Relaxed point defects in ReW2Rh3 (P2/c)

Each is one defect in a periodic cell, named by the atoms that it adds and removes. Nearby atoms may have rearranged, and its site needn't be the most stable one. Unless it was free, the lattice is the bulk crystal's, which may come from another functional.

One W vacancy (Re8Rh24W15), relaxed in r2SCAN:
47
Lattice="10.3636 0 -0.0062 6.0415 4.8037 -6.9525 -12.0829 0 13.9049" pbc="T T T"
Re 5.823 3.998 -5.219
Re 11.019 3.972 -5.236
Rh 4.654 3.228 -2.887
Rh 9.84 3.217 -2.903
W 7.198 3.99 -2.903
W 12.395 3.989 -2.907
Rh 2.828 1.56 -1.746
Rh 7.982 1.576 -1.737
Rh 0.956 3.206 -0.604
Rh 6.128 3.223 -0.595
W 3.577 3.996 -0.568
W 8.782 4.002 -0.56
W 1.603 0.802 0.577
W 6.771 0.808 0.576
Rh 4.247 1.592 0.569
Rh 9.418 1.575 0.578
Rh 7.554 3.233 1.725
Rh 2.382 3.252 1.735
Re -0.212 3.968 1.731
Re 4.987 3.994 1.723
W -2.022 0.813 2.894
W 3.153 0.823 2.893
Rh 0.522 1.585 2.887
Rh 5.705 1.581 2.879
Rh 3.812 3.22 4.047
Rh -1.366 3.243 4.061
W 6.363 3.98 4.054
Re -0.636 0.841 5.204
Re 4.539 0.81 5.212
Rh 1.948 1.55 5.202
Rh -3.236 1.559 5.218
Rh 0.101 3.246 6.34
W 2.714 3.968 6.297
Rh -5.093 3.209 6.376
W -2.458 4 6.368
W -4.456 0.811 7.548
W 0.734 0.811 7.532
Rh 3.368 1.592 7.53
Rh -1.831 1.587 7.561
Rh 1.517 3.239 8.683
Rh -3.667 3.253 8.69
W -8.056 0.807 9.844
Rh -5.522 1.61 9.846
Rh -0.365 1.577 9.843
W -2.944 0.734 9.887
Re -6.68 0.754 12.157
Re -1.522 0.81 12.151

One Re vacancy (Re7Rh24W16), relaxed in r2SCAN:
47
Lattice="10.3636 0 -0.0062 6.0415 4.8037 -6.9525 -12.0829 0 13.9049" pbc="T T T"
Re 5.827 3.979 -5.215
Re 11.008 3.976 -5.218
Rh 4.657 3.215 -2.896
Rh 9.841 3.206 -2.905
W 7.222 4.013 -2.897
W 12.379 3.988 -2.885
Rh 2.827 1.55 -1.762
Rh 7.989 1.556 -1.742
Rh 0.954 3.231 -0.587
Rh 6.129 3.211 -0.592
W 3.616 3.996 -0.6
W 8.79 3.966 -0.569
W 1.579 0.831 0.587
W 6.782 0.802 0.579
Rh 4.231 1.583 0.579
Rh 9.407 1.58 0.579
Rh 2.361 3.277 1.726
Rh 7.572 3.277 1.742
Re 4.967 3.971 1.734
W -2.009 0.831 2.887
W 3.152 0.802 2.89
Rh 0.527 1.58 2.889
Rh 5.703 1.583 2.889
W 1.144 3.966 4.037
Rh -1.384 3.231 4.062
Rh 3.805 3.211 4.061
W 6.318 3.996 4.068
Re -0.648 0.817 5.218
Re 4.526 0.815 5.227
Rh -3.256 1.55 5.237
Rh 1.945 1.556 5.21
Rh -5.087 3.215 6.37
Rh 0.092 3.206 6.373
W -2.445 3.988 6.353
W 2.712 4.013 6.365
W 0.758 0.808 7.533
Rh -1.827 1.577 7.542
Rh 3.364 1.606 7.528
W -4.482 0.726 7.555
Rh -3.661 3.248 8.676
Rh 1.512 3.248 8.698
W -8.03 0.726 9.824
W -2.907 0.808 9.84
Rh -5.513 1.606 9.846
Rh -0.323 1.577 9.831
Re -6.675 0.815 12.146
Re -1.501 0.817 12.156

One Rh vacancy (Re8Rh23W16), relaxed in r2SCAN:
47
Lattice="10.3636 0 -0.0062 6.0415 4.8037 -6.9525 -12.0829 0 13.9049" pbc="T T T"
Re 5.822 3.974 -5.218
Re 11.006 3.988 -5.219
Rh 4.65 3.207 -2.882
Rh 9.847 3.224 -2.899
W 12.411 4.006 -2.901
W 7.19 4.065 -2.922
Rh 7.98 1.566 -1.76
Rh 2.799 1.551 -1.719
Rh 0.942 3.209 -0.578
Rh 6.129 3.215 -0.594
W 3.58 3.998 -0.579
W 8.756 3.992 -0.604
W 1.559 0.835 0.618
W 6.779 0.804 0.581
Rh 4.242 1.596 0.581
Rh 9.409 1.594 0.573
Rh 2.356 3.197 1.747
Rh 7.56 3.238 1.738
Re -0.217 3.971 1.744
Re 4.97 3.979 1.736
W -1.938 0.836 2.872
W 3.16 0.831 2.899
Rh 5.718 1.575 2.887
W 1.156 3.963 4.034
Rh -1.376 3.19 4.066
Rh 3.797 3.204 4.056
W 6.354 3.994 4.056
Re -0.649 0.838 5.206
Re 4.536 0.812 5.214
Rh -3.242 1.567 5.221
Rh 1.94 1.56 5.196
Rh -5.094 3.217 6.37
Rh 0.087 3.204 6.357
W -2.477 4.006 6.38
W 2.713 4.008 6.36
W -4.443 0.804 7.533
W 0.74 0.806 7.535
Rh -1.816 1.581 7.543
Rh 3.372 1.584 7.54
Rh -3.661 3.241 8.687
Rh 1.511 3.243 8.689
W -8.079 0.809 9.85
Rh -5.526 1.582 9.842
Rh -0.342 1.592 9.843
W -2.895 0.8 9.854
Re -6.68 0.811 12.169
Re -1.504 0.816 12.162
